Relaxed surfaces of Ca2Pt4Zn3 (Cmce)

Miller indices refer to the conventional cell with roughly a = 5.7 Å, b = 15.5 Å, c = 7.5 Å. A slab's termination, or an adsorbate's site, needn't be the most stable one. Unless it was free, the lattice is the bulk crystal's, which may come from another functional.

A (021) slab (16 Ca, 32 Pt and 24 Zn atoms), relaxed in r2SCAN:
72
Lattice="11.0162 0 0 2.8274 10.798 0 0 0 25.6696" pbc="T T F"
Zn 9.193 3.357 7.559
Ca 7.048 0.984 8.287
Ca 8.508 6.472 8.274
Ca 1.35 2.526 8.435
Pt 3.226 4.939 8.417
Pt 4.644 10.302 8.418
Ca 2.679 7.954 8.461
Zn 5.569 5.707 8.945
Zn 4.158 0.246 8.998
Zn 4.886 3.121 8.953
Zn 6.321 8.5 8.981
Pt 7.328 3.851 9.196
Pt 8.789 9.225 9.278
Pt 9.435 1.854 9.564
Pt 10.155 4.546 9.558
Pt 10.83 7.317 9.629
Pt 11.5 9.901 9.623
Zn 12.428 5.419 10.172
Zn 13.83 10.778 10.154
Pt 2.31 0.853 10.785
Pt 3.015 3.517 10.777
Pt 3.737 6.263 10.782
Pt 4.423 8.913 10.793
Pt 5.156 1.549 10.992
Pt 6.567 6.916 11.006
Zn 7.62 2.366 11.339
Zn 8.325 5 11.345
Zn 9.028 7.741 11.401
Zn 9.717 10.421 11.388
Ca 11.126 2.866 11.777
Ca 12.539 8.243 11.791
Pt 9.282 0.46 12.088
Pt 10.689 5.843 12.114
Ca 6.871 9.734 12.247
Ca 5.459 4.343 12.252
Zn 3.184 2.051 12.829
Zn 4.607 7.447 12.841
Ca 2.331 5.155 13.417
Ca 3.747 10.563 13.423
Pt 8.118 3.655 13.556
Pt 9.525 9.038 13.582
Ca 6.268 1.255 13.879
Ca 7.681 6.633 13.892
Zn 9.779 1.758 14.269
Zn 10.482 4.498 14.325
Zn 11.188 7.132 14.331
Zn 11.918 9.875 14.282
Pt 1.223 2.582 14.663
Pt 2.635 7.949 14.677
Pt 3.367 0.585 14.877
Pt 4.054 3.235 14.888
Pt 4.776 5.981 14.893
Pt 5.481 8.646 14.885
Zn 6.379 4.079 15.498
Zn 7.805 9.518 15.515
Pt 7.977 2.181 16.041
Pt 10.135 10.395 16.047
Pt 8.652 4.953 16.111
Pt 9.372 7.644 16.106
Pt 10.018 0.274 16.391
Pt 11.479 5.648 16.474
Zn 1.469 0.998 16.688
Zn 2.222 3.791 16.724
Zn 2.905 6.377 16.716
Zn 3.633 9.252 16.672
Ca 5.111 1.544 17.208
Ca 6.441 6.973 17.235
Pt 4.565 4.559 17.252
Pt 5.975 9.994 17.252
Ca 10.299 3.026 17.395
Ca 11.759 8.514 17.383
Zn 9.614 6.141 18.111

A (021) slab (8 Ca, 16 Pt and 12 Zn atoms), relaxed in r2SCAN with the first 15 atoms held:
36
Lattice="5.581 0 0 -2.7905 10.6569 0 0 0 25.0698" pbc="T T F"
Pt 1.395 2.031 10.783
Pt 4.186 2.031 10.783
Pt 2.791 4.578 11.081
Zn -1.395 6.764 11.356
Zn 1.395 6.764 11.356
Ca 0 9.997 11.77
Pt 2.791 8.83 12.119
Ca 0 4.186 12.235
Zn 2.791 2.565 12.835
Ca 0 0.945 13.435
Pt 0 6.958 13.551
Ca 2.791 5.79 13.9
Zn -1.395 9.023 14.313
Zn 1.395 9.023 14.313
Pt 2.791 0.553 14.588
Zn 0 8.051 7.565
Ca 2.791 6.539 8.222
Ca 2.791 0.662 8.437
Pt 0 1.875 8.41
Zn 1.346 3.938 8.991
Zn 4.235 3.938 8.991
Pt 0 6.111 9.214
Pt -1.392 8.638 9.575
Pt 1.392 8.638 9.575
Zn 2.791 10.649 10.17
Pt 1.418 3.125 14.886
Pt 4.163 3.125 14.886
Zn 0 5.168 15.526
Pt -1.453 7.166 16.082
Pt 1.453 7.166 16.082
Pt 2.791 9.621 16.42
Zn 1.33 1.157 16.66
Zn 4.251 1.157 16.66
Pt 0 3.235 17.236
Ca 2.791 4.531 17.215
Ca 0 9.181 17.383

A (041) slab (16 Ca, 32 Pt and 24 Zn atoms), relaxed in r2SCAN with the first 27 atoms held:
72
Lattice="5.581 0 0 -2.7905 16.6614 0 0 0 28.6219" pbc="T T F"
Ca 0 1.938 12.002
Pt 2.791 11.192 12.017
Pt -1.395 8.683 12.548
Pt 1.395 8.683 12.548
Zn 0 6.563 12.619
Pt 1.395 4.444 12.69
Pt 4.186 4.444 12.69
Pt 2.791 1.935 13.221
Ca 0 11.189 13.235
Pt 0 14.236 13.596
Zn -1.395 16.437 13.659
Zn 1.395 16.437 13.659
Ca 2.791 6.449 14.343
Zn 2.791 9.845 14.322
Ca 2.791 13.241 14.3
Zn 1.395 3.253 14.984
Zn 4.186 3.253 14.984
Pt 0 5.454 15.047
Pt 0 1.094 15.422
Ca 0 8.501 15.408
Zn 0 13.127 16.025
Pt -1.395 15.246 15.954
Pt 1.395 15.246 15.954
Pt -1.395 11.007 16.095
Pt 1.395 11.007 16.095
Ca 2.791 1.091 16.641
Pt 2.791 8.498 16.627
Ca 0 9.6 7.625
Zn 0 13.42 7.572
Zn 1.499 6.753 8.215
Zn 4.082 6.753 8.215
Pt 2.791 8.936 8.457
Pt 2.791 4.588 8.715
Ca 2.791 12.1 8.653
Zn 0 0.047 9.213
Pt 1.384 2.173 9.181
Pt 4.197 2.173 9.181
Pt -1.408 14.544 9.352
Pt 1.408 14.544 9.352
Pt 0 12.035 9.683
Ca 0 4.61 9.86
Pt 0 7.689 10.101
Zn -1.349 9.935 10.315
Zn 1.349 9.935 10.315
Ca 2.791 0 10.751
Zn 2.791 3.275 10.933
Ca 2.791 6.621 10.924
Zn -1.367 13.338 11.572
Zn 1.367 13.338 11.572
Pt 2.791 15.562 11.646
Pt 2.791 4.12 16.996
Zn 1.374 6.365 17.06
Zn 4.207 6.365 17.06
Ca 2.791 13.07 17.711
Zn 2.791 16.425 17.71
Ca 0 3.027 17.864
Zn -1.336 9.71 18.333
Zn 1.336 9.71 18.333
Pt 0 11.984 18.529
Ca 0 15.078 18.789
Pt 0 7.587 19
Pt 1.362 5.157 19.239
Pt 4.219 5.157 19.239
Zn 2.791 3.008 19.408
Pt 1.408 0.867 19.46
Pt 4.173 0.867 19.46
Pt 2.791 15.1 19.921
Ca 2.791 7.53 19.962
Pt 2.791 10.709 20.19
Zn -1.512 12.917 20.405
Zn 1.512 12.917 20.405
Ca 0 10.128 20.979

A (010) slab (8 Ca, 16 Pt and 12 Zn atoms), relaxed in r2SCAN with the first 16 atoms held:
36
Lattice="5.581 0 0 0 7.3945 0 0 0 30.3681" pbc="T T F"
Zn 1.395 5.546 12.718
Zn 4.186 5.546 12.718
Zn 1.395 1.849 13.143
Zn 4.186 1.849 13.143
Pt 0 3.831 14.101
Pt 2.791 7.261 14.101
Ca 2.791 4.39 15.184
Ca 0 6.702 15.184
Pt 1.395 1.849 15.728
Pt 4.186 1.849 15.728
Zn 2.791 0 16.767
Zn 0 3.697 16.767
Pt 1.395 5.546 17.806
Pt 4.186 5.546 17.806
Ca 0 0.693 18.35
Ca 2.791 3.005 18.35
Ca 2.791 6.608 7.753
Pt 1.391 1.718 8.182
Pt 4.19 1.718 8.182
Zn 2.791 3.592 9.127
Zn 0 7.323 9.159
Pt 1.396 5.486 10.147
Pt 4.185 5.486 10.147
Ca 0 2.961 10.524
Ca 2.791 0.662 10.708
Pt 0 0.123 11.812
Pt 2.791 3.552 11.785
Pt 2.791 0.168 19.329
Pt 0 3.601 19.498
Zn 1.455 5.65 20.392
Zn 4.126 5.65 20.392
Zn 1.435 1.728 20.892
Zn 4.146 1.728 20.892
Pt 2.791 3.768 21.392
Pt 0 7.221 21.605
Ca 0 4.045 22.48

A (150) slab (16 Ca, 32 Pt and 24 Zn atoms), relaxed in r2SCAN:
72
Lattice="7.3945 0 0 0 15.9237 0 0 0 25.1405" pbc="T T F"
Ca 6.679 0.452 7.841
Zn 5.639 11.601 7.816
Pt 1.686 1.874 7.857
Zn 0.012 3.652 7.855
Ca 0.372 7.083 7.928
Zn 1.819 11.751 8.065
Pt 5.532 5.339 8.269
Pt 0.106 9.962 8.281
Pt 7.281 13.436 8.397
Pt 3.597 7.128 8.782
Zn 5.248 9.043 8.909
Ca 2.982 4.233 9.028
Pt 1.825 15.376 9.045
Zn 3.648 1.168 9.267
Ca 4.449 13.998 9.253
Pt 5.547 2.852 9.417
Zn 2.227 9.134 9.351
Pt 3.815 11.101 9.527
Pt 0.165 4.928 10.131
Pt 1.907 12.991 10.35
Zn 5.531 6.648 10.391
Ca 0.706 1.958 10.606
Zn 1.896 6.735 10.633
Ca 6.672 11.504 10.605
Zn 7.374 14.662 10.638
Pt 7.316 8.525 10.729
Pt 5.545 0.486 10.795
Pt 3.572 2.516 11.571
Pt 1.907 10.499 11.628
Zn 5.589 4.147 11.671
Ca 4.465 9.031 11.882
Zn 1.839 4.392 12.027
Zn 3.728 12.259 11.968
Ca 3.026 15.447 11.992
Pt 3.853 6.013 12.254
Pt 5.556 13.99 12.279
Pt 0.156 0.069 12.886
Pt 1.859 8.016 12.861
Zn 5.536 1.69 13.114
Ca 6.723 6.559 13.149
Zn 0.031 9.747 13.172
Ca 0.767 12.975 13.259
Zn 1.892 1.934 13.47
Pt 5.605 11.507 13.512
Pt 7.269 3.566 13.57
Pt 1.848 5.596 14.345
Pt 3.619 13.481 14.412
Ca 4.403 4.124 14.534
Zn 3.677 7.343 14.502
Ca 2.974 10.501 14.535
Zn 5.593 15.271 14.508
Zn 1.833 15.358 14.749
Pt 5.604 9.014 14.791
Pt 3.862 1.154 15.01
Pt 0.118 10.904 15.613
Pt 1.85 3.23 15.723
Zn 5.924 12.872 15.789
Zn 7.346 4.914 15.874
Ca 0.752 8.008 15.887
Ca 6.679 1.849 16.112
Pt 5.522 6.629 16.095
Zn 1.551 12.962 16.232
Pt 7.294 14.878 16.358
Pt 3.584 8.57 16.743
Pt 1.835 0.743 16.872
Pt 3.803 12.043 16.859
Zn 5.516 10.254 17.076
Ca 4.069 14.923 17.213
Zn 3.71 2.43 17.285
Pt 5.383 4.208 17.284
Ca 2.982 5.63 17.299
Zn 1.941 10.404 17.325

A (130) slab (12 Ca, 24 Pt and 18 Zn atoms), relaxed in r2SCAN:
54
Lattice="7.3945 0 0 0 11.3567 0 0 0 25.8855" pbc="T T F"
Ca 3.33 2.276 7.665
Zn 5.831 4.472 8.167
Pt 5.543 0.689 8.254
Pt 0.144 2.549 8.258
Pt 7.33 6.488 8.342
Zn 3.616 10.294 8.29
Zn 1.547 4.618 8.526
Pt 1.9 8.516 8.505
Ca 4.509 7.234 8.812
Ca 0.681 11.141 9.211
Pt 3.806 4.378 9.825
Zn 5.6 2.46 9.987
Pt 5.497 9.933 9.992
Pt 3.504 0.713 10.186
Zn 7.386 8.229 10.177
Zn 1.782 2.602 10.258
Pt 1.905 6.481 10.284
Ca 6.643 5.196 10.924
Ca 2.952 9.25 11.238
Zn 5.521 0.363 11.851
Pt 5.519 7.922 11.873
Pt 7.227 2.344 11.972
Zn 3.705 6.132 11.98
Zn 1.78 0.595 12.098
Pt 1.823 4.422 12.125
Pt 0.09 10.012 12.094
Ca 4.35 3.036 12.66
Ca 0.653 7.249 13.225
Pt 3.787 0.274 13.791
Pt 5.521 5.863 13.76
Zn 5.477 9.69 13.788
Zn 0.008 4.153 13.905
Pt 3.53 7.942 13.913
Pt 1.822 2.363 14.013
Zn 1.824 9.922 14.034
Ca 6.649 1.035 14.648
Ca 2.945 5.089 14.961
Pt 5.602 3.804 15.602
Zn 5.48 7.683 15.627
Zn 3.688 2.056 15.709
Pt 7.201 9.572 15.699
Pt 1.8 0.352 15.893
Zn 1.903 7.825 15.898
Pt 0.109 5.907 16.06
Ca 4.378 10.5 16.675
Ca 0.812 3.051 17.074
Pt 5.598 1.769 17.38
Zn 5.244 5.667 17.36
Pt 3.633 3.798 17.543
Pt 3.842 7.736 17.627
Pt 1.846 9.597 17.632
Zn 7.313 11.347 17.596
Zn 2.134 5.814 17.718
Ca 7.027 8.009 18.221

A (111) slab (12 Ca, 24 Pt and 18 Zn atoms), relaxed in r2SCAN with the first 18 atoms held:
54
Lattice="8.1657 0 0 -1.9072 9.0658 0 0 0 27.3019" pbc="T T F"
Ca 2.441 4.262 11.788
Zn 3.883 7.497 11.956
Zn 5.236 3.048 12.075
Pt 5.66 5.613 12.265
Pt 6.613 0.862 12.419
Pt -0.5 3.559 12.795
Zn 0.954 1.498 13.085
Zn 0 6.031 13.085
Pt 0.5 8.503 13.375
Pt 3.459 2.135 13.751
Pt 2.506 6.449 13.906
Zn 2.929 9.014 14.095
Zn 4.283 4.565 14.214
Ca 5.724 7.8 14.382
Pt 6.712 5.077 14.935
Ca 6.678 2.138 15.184
Ca 1.488 3.894 15.265
Pt 1.453 0.955 15.514
Ca 4.294 1.255 7.583
Zn 5.989 4.416 7.802
Pt 7.528 2.437 8.144
Zn 5.241 8.94 8.109
Pt 6.664 6.874 8.269
Pt 1.424 0.524 8.509
Zn 0.913 7.501 8.722
Zn 1.911 3.023 8.794
Pt 2.43 5.463 9.21
Pt 3.299 8.144 9.462
Pt 4.348 3.411 9.56
Zn 4.834 5.981 9.81
Zn 6.087 1.513 9.98
Ca -0.436 4.798 10.087
Pt 0.43 2.032 10.671
Ca -1.456 8.14 10.926
Ca 3.328 0.875 10.979
Pt 1.433 7.008 11.243
Ca 0.559 7.294 16.081
Zn 3.933 1.41 16.243
Zn 3.315 6.052 16.373
Pt 3.766 8.636 16.535
Pt 4.723 3.853 16.689
Pt 5.782 6.565 17.008
Zn -0.937 4.523 17.32
Zn -1.902 9.053 17.363
Pt 0.465 2.454 17.688
Pt 2.491 0.386 18.122
Zn 2.869 2.942 18.13
Pt 1.537 5.171 18.129
Zn 2.3 7.634 18.585
Ca 5.867 1.689 18.8
Pt 4.742 7.931 19.086
Ca 4.556 5.16 19.383
Ca -0.579 6.987 19.514
Pt -0.706 4.083 19.678

A (101) slab (20 Ca, 40 Pt and 30 Zn atoms), relaxed in r2SCAN:
90
Lattice="9.2642 0 0 0 15.3481 0 0 0 24.7637" pbc="T T F"
Ca 5.967 1.919 7.513
Ca 1.335 13.43 7.513
Zn 8.743 3.655 7.828
Zn 4.111 11.693 7.828
Zn 6.366 7.604 7.869
Zn 1.734 7.744 7.869
Pt 8.586 1.033 7.976
Pt 1.646 5.05 7.98
Pt 4.048 6.639 8.01
Pt 8.68 8.709 8.01
Pt 6.278 10.298 7.98
Pt 3.954 14.315 7.976
Pt 6.451 4.983 8.068
Pt 1.819 10.365 8.068
Zn 4.038 4.182 8.225
Zn 8.67 11.166 8.225
Ca 2.175 1.59 8.26
Ca 6.807 13.758 8.26
Ca 8.726 6.099 9.652
Ca 4.094 9.249 9.652
Pt 4.495 2.58 10.084
Pt 9.127 12.768 10.084
Zn 9.237 0.021 10.177
Pt 6.904 1.015 10.158
Pt 0.105 2.65 10.237
Zn 6.949 3.617 10.2
Zn 2.285 4.014 10.197
Pt 2.328 6.66 10.169
Pt 6.96 8.688 10.169
Zn 6.917 11.334 10.197
Zn 2.317 11.731 10.2
Pt 4.737 12.698 10.237
Pt 2.272 14.333 10.158
Zn 4.605 15.327 10.177
Ca 5.229 6.139 10.585
Ca 0.597 9.209 10.585
Ca 2.382 1.575 11.977
Ca 7.014 13.773 11.977
Pt 7.479 5.022 12.301
Pt 2.847 10.326 12.301
Pt 5.267 1.038 12.382
Zn 5.267 3.631 12.382
Zn 0.635 4.031 12.382
Pt 0.635 6.604 12.382
Zn 2.951 7.674 12.382
Zn 7.583 7.674 12.382
Pt 5.267 8.744 12.382
Zn 5.267 11.317 12.382
Zn 0.635 11.717 12.382
Pt 0.635 14.31 12.382
Pt 3.055 5.022 12.463
Pt 7.687 10.326 12.463
Ca 8.152 1.575 12.786
Ca 3.52 13.773 12.786
Ca 5.305 6.139 14.179
Ca 0.673 9.209 14.179
Pt 1.165 2.65 14.527
Pt 5.797 12.698 14.527
Zn 1.297 0.021 14.586
Pt 3.631 1.015 14.606
Zn 3.585 3.617 14.564
Zn 8.249 4.014 14.567
Pt 8.207 6.66 14.595
Pt 3.574 8.688 14.595
Zn 3.617 11.334 14.567
Zn 8.217 11.731 14.564
Pt 8.263 14.333 14.606
Zn 5.93 15.327 14.586
Pt 6.04 2.58 14.68
Pt 1.407 12.768 14.68
Ca 1.808 6.099 15.112
Ca 6.44 9.249 15.112
Ca 8.359 1.59 16.503
Zn 6.497 4.182 16.539
Zn 1.864 11.166 16.539
Ca 3.727 13.758 16.503
Pt 4.083 4.983 16.696
Pt 8.715 10.365 16.696
Pt 1.948 1.033 16.788
Pt 8.888 5.05 16.784
Pt 6.486 6.639 16.754
Pt 1.854 8.709 16.754
Pt 4.256 10.298 16.784
Pt 6.58 14.315 16.788
Zn 1.791 3.655 16.935
Zn 4.169 7.604 16.895
Zn 8.801 7.744 16.895
Zn 6.423 11.693 16.935
Ca 4.567 1.919 17.251
Ca 9.199 13.43 17.251

A (001) slab (8 Ca, 16 Pt and 12 Zn atoms), relaxed in r2SCAN with the first 13 atoms held:
36
Lattice="5.581 0 0 -2.7905 7.6741 0 0 0 28.6529" pbc="T T F"
Ca 2.791 6.091 12.363
Pt 0 5.008 12.922
Zn 2.791 0 13.056
Pt 2.791 2.666 13.19
Ca 0 1.583 13.748
Zn -1.395 4.05 14.904
Zn 1.395 4.05 14.904
Pt -1.395 6.635 14.904
Pt 1.395 6.635 14.904
Ca 2.791 1.583 16.06
Pt 0 2.666 16.619
Zn 0 0 16.753
Pt 2.791 5.008 16.887
Pt -1.368 6.559 7.579
Pt 1.368 6.559 7.579
Zn -1.28 4.092 7.764
Zn 1.28 4.092 7.764
Ca 2.791 1.446 8.451
Pt 0 2.512 9.228
Zn 2.791 7.609 9.363
Pt 2.791 5.025 9.57
Ca 0 6.143 10.078
Pt 1.409 1.052 11.179
Pt 4.172 1.052 11.179
Zn 1.372 3.626 11.191
Zn 4.209 3.626 11.191
Ca 0 6.102 17.46
Zn 1.427 3.608 18.537
Zn 4.155 3.608 18.537
Pt 1.36 0.971 18.668
Pt 4.221 0.971 18.668
Ca 2.791 6.042 19.896
Pt 0 5.063 20.144
Pt 2.791 2.553 20.426
Zn 0 7.562 20.455
Ca 0 2.304 21.089

A (110) slab (8 Ca, 16 Pt and 12 Zn atoms), relaxed in r2SCAN:
36
Lattice="7.3945 0 0 0 8.1657 0 0 0 24.7998" pbc="T T F"
Pt 5.557 3.352 7.711
Ca 4.451 0.522 7.848
Pt 7.176 7.68 7.819
Zn 5.561 5.808 8.334
Zn 0.112 1.943 8.458
Zn 1.637 6.242 8.636
Ca 3.031 3.511 8.994
Pt 1.913 0.5 9.368
Pt 0.163 4.364 9.408
Pt 3.785 6.604 10.031
Pt 5.555 2.389 10.174
Ca 6.673 7.662 10.564
Zn 5.517 4.86 10.988
Zn 3.699 0.957 11.08
Zn 1.878 5.224 11.197
Ca 0.713 2.44 11.648
Pt 3.555 3.449 12.028
Pt 1.878 7.665 12.052
Pt 5.575 1.455 12.748
Pt 7.252 5.671 12.772
Ca 4.41 6.679 13.152
Zn 5.575 3.895 13.603
Zn 0.002 8.162 13.719
Zn 1.82 4.26 13.812
Ca 2.976 1.458 14.235
Pt 1.858 6.73 14.625
Pt 0.088 2.515 14.769
Pt 5.61 0.454 15.431
Pt 3.86 4.755 15.392
Ca 6.728 5.608 15.806
Zn 5.334 2.878 16.163
Zn 3.809 7.176 16.342
Zn 1.864 3.311 16.466
Ca 0.753 0.432 16.952
Pt 3.479 1.439 16.981
Pt 1.86 5.767 17.089

A (131) slab (16 Ca, 32 Pt and 24 Zn atoms), relaxed in r2SCAN with the first 29 atoms held:
72
Lattice="9.2642 0 0 -4.221 10.1754 0 0 0 28.7553" pbc="T T F"
Zn 3.362 2.925 11.867
Zn 7.994 2.925 11.867
Ca 1.128 0.543 12.192
Pt 1.046 3.709 12.549
Zn 2.727 7.121 12.567
Zn -1.905 7.442 12.846
Ca 2.645 10.17 12.822
Pt 3.997 0.679 12.864
Pt 4.936 8.217 13.415
Pt 0.518 8.112 13.536
Pt -1.377 4.989 13.557
Pt 3.469 4.883 13.679
Pt -0.635 2.246 14.229
Zn 1.046 5.659 14.247
Ca 5.76 2.931 14.272
Zn 5.678 5.979 14.526
Pt -1.905 9.392 14.544
Ca 2.234 2.383 14.901
Zn 0 0 15.226
Zn 4.632 0 15.226
Ca 2.809 7.793 15.552
Pt 6.948 0.784 15.909
Zn -0.635 4.196 15.927
Zn 3.997 4.517 16.206
Ca -0.717 7.245 16.181
Pt 5.678 7.929 16.224
Pt 1.574 5.292 16.774
Pt 4.525 2.064 16.917
Pt 6.42 5.186 16.896
Pt -3.206 8.115 7.711
Ca 3.544 9.13 7.894
Pt -0.247 5.195 8.128
Ca -0.44 8.211 8.195
Zn 2.022 5.997 8.465
Zn 6.67 5.815 8.653
Ca 4.533 3.459 8.791
Pt 4.352 6.592 9.202
Zn -3.053 10.134 9.176
Ca 1.005 2.966 9.486
Pt 7.357 3.561 9.501
Zn 5.65 0.195 9.585
Pt 3.283 1.028 10.038
Pt 8.123 0.902 10.11
Pt 1.959 7.964 10.159
Pt -2.445 7.83 10.394
Pt 2.755 5.129 10.806
Ca -0.115 5.881 10.94
Zn 4.385 8.58 10.911
Pt 5.686 2.152 11.156
Zn -0.248 8.925 11.175
Ca 5.596 5.299 11.556
Pt 0.096 1.935 17.049
Zn 6.933 2.796 17.503
Pt 1.042 9.472 17.554
Ca -1.852 10.154 17.61
Zn 2.298 2.981 17.833
Pt 4.03 6.458 17.882
Ca 3.934 9.561 18.239
Zn -2.925 7.225 18.621
Zn 1.696 7.206 18.653
Ca -0.378 4.754 19.082
Zn 5.185 1.321 19.328
Pt -0.654 8.031 19.254
Pt 2.445 4.878 19.425
Ca 5.195 4.317 19.611
Zn 0.678 1.612 19.688
Pt 7.495 2.166 19.837
Pt -3.076 9.286 20.145
Pt 3.02 2.365 20.167
Pt 1.679 9.278 20.227
Zn -0.76 10.138 20.699
Zn 3.921 10.116 21.041

A (011) slab (16 Ca, 32 Pt and 24 Zn atoms), relaxed in r2SCAN with the first 28 atoms held:
72
Lattice="5.581 0 0 0 17.0365 0 0 0 28.3433" pbc="T T F"
Pt 2.791 16.181 11.878
Pt 2.791 7.779 12.119
Pt 1.395 11.862 12.055
Pt 4.186 11.862 12.055
Ca 0 8.997 12.152
Ca 2.791 4.335 12.861
Pt 0 5.553 12.894
Pt 1.395 1.471 12.957
Pt 4.186 1.471 12.957
Pt 0 14.188 13.135
Ca 2.791 13.455 14.108
Zn 1.395 16.178 14.079
Zn 4.186 16.178 14.079
Zn 0 3.209 14.172
Ca 2.791 10.001 14.235
Zn 0 11.728 14.172
Zn 1.395 7.277 14.264
Zn 4.186 7.277 14.264
Pt 0 9.268 15.208
Pt 0 0.865 15.449
Pt 1.395 4.948 15.386
Pt 4.186 4.948 15.386
Ca 2.791 2.084 15.483
Ca 0 14.458 16.191
Pt 2.791 15.676 16.225
Pt 1.395 11.594 16.288
Pt 4.186 11.594 16.288
Pt 2.791 7.274 16.466
Zn 1.26 4.088 7.85
Zn 4.321 4.088 7.85
Ca 2.791 6.845 7.807
Zn 0 16.859 7.891
Pt 0 6.185 8.533
Pt 1.424 1.702 8.699
Pt 4.157 1.702 8.699
Ca 2.791 15.714 8.652
Pt 0 14.607 8.929
Ca 0 11.387 9.363
Pt 1.339 8.367 9.677
Pt 4.242 8.367 9.677
Pt 2.791 12.565 9.686
Pt 2.791 4.028 9.858
Zn 2.791 1.541 10.819
Ca 0 3.265 10.81
Zn 1.372 6.037 10.754
Zn 4.209 6.037 10.754
Zn 2.791 10.145 10.755
Ca 0 16.886 10.901
Zn 1.425 14.214 11.001
Zn 4.156 14.214 11.001
Zn 1.454 9.234 17.315
Zn 4.127 9.234 17.315
Ca 0 3.17 17.538
Zn 2.791 4.859 17.522
Ca 0 6.591 17.517
Zn 1.358 0.375 17.605
Zn 4.223 0.375 17.605
Zn 2.791 13.27 17.611
Pt 2.791 2.373 18.501
Pt 2.791 10.839 18.703
Pt 1.39 15.076 18.692
Pt 4.191 15.076 18.692
Ca 0 12.031 18.998
Pt 0 9.076 19.321
Pt 1.345 4.832 19.57
Pt 4.236 4.832 19.57
Ca 2.791 7.618 19.698
Pt 0 0.41 19.863
Zn 1.279 2.508 20.526
Zn 4.302 2.508 20.526
Ca 2.791 16.777 20.562
Zn 0 15.074 20.777

A (132) slab (16 Ca, 32 Pt and 24 Zn atoms), relaxed in r2SCAN with the first 29 atoms held:
72
Lattice="11.0162 0 0 -3.2253 10.889 0 0 0 25.4708" pbc="T T F"
Ca 5.463 4.793 11.148
Pt 5.473 9.862 11.346
Zn 7.604 2.616 11.361
Pt 2.655 9.102 11.431
Zn 0 0 11.47
Pt 5.136 1.787 11.51
Ca 0.069 3.281 11.462
Ca 7.722 7.608 11.479
Pt 2.318 1.027 11.594
Zn 0.187 8.273 11.58
Ca 2.328 6.096 11.793
Pt 8.145 4.824 12.639
Zn 6.897 0.262 12.681
Pt 4.766 7.507 12.667
Zn 3.189 3.09 12.79
Pt 9.249 1.356 12.942
Zn -0.52 5.918 12.9
Pt -1.614 9.561 12.914
Ca 4.049 0.084 13.788
Pt 4.059 5.153 13.987
Zn 2.965 8.796 14.001
Ca 6.308 2.898 14.119
Pt 1.241 4.392 14.071
Zn 6.377 6.18 14.11
Pt 0.497 7.967 14.15
Ca 6.446 9.461 14.102
Zn 9.789 3.563 14.22
Pt 8.695 7.207 14.234
Ca 0.914 1.386 14.433
Zn 9.199 1.727 7.495
Pt 4.335 8.114 7.79
Zn 5.632 4.417 8.029
Pt 0.566 10.806 8.146
Ca 6.824 9.516 8.554
Ca 1.431 7.969 8.675
Ca 1.411 1.495 8.752
Zn 4.848 2.096 8.825
Pt 7.339 2.819 8.831
Pt -0.896 3.658 8.844
Zn -2.028 7.344 8.849
Pt 6.521 6.593 8.924
Zn 1.361 4.747 8.984
Pt 3.676 5.733 8.97
Ca 3.605 10.751 9.041
Pt -1.443 9.582 9.891
Pt 9.403 1.232 9.951
Zn 8.284 4.979 9.995
Pt 3.082 3.361 10.228
Zn 4.59 7.797 10.186
Pt -0.361 6.093 10.287
Zn 0.89 10.549 10.53
Zn 2.262 6.521 15.051
Pt 6.73 0.08 15.299
Pt 3.283 2.82 15.351
Zn -1.43 9.277 15.391
Zn 9.095 1.183 15.593
Pt 7.97 4.927 15.654
Pt 4.597 7.464 15.693
Ca -0.477 6.282 16.503
Pt 2.689 0.466 16.612
Zn 5.027 1.45 16.598
Pt 7.282 2.577 16.694
Pt 9.955 3.344 16.731
Zn 5.173 9.696 16.731
Pt 7.633 10.438 16.65
Zn 1.471 4.041 16.751
Ca 4.962 4.675 16.815
Ca 1.708 9.082 16.896
Ca 7.352 7.507 16.978
Pt 2.535 6.218 17.429
Zn 0.666 1.749 17.511
Pt -1.195 8.944 17.782
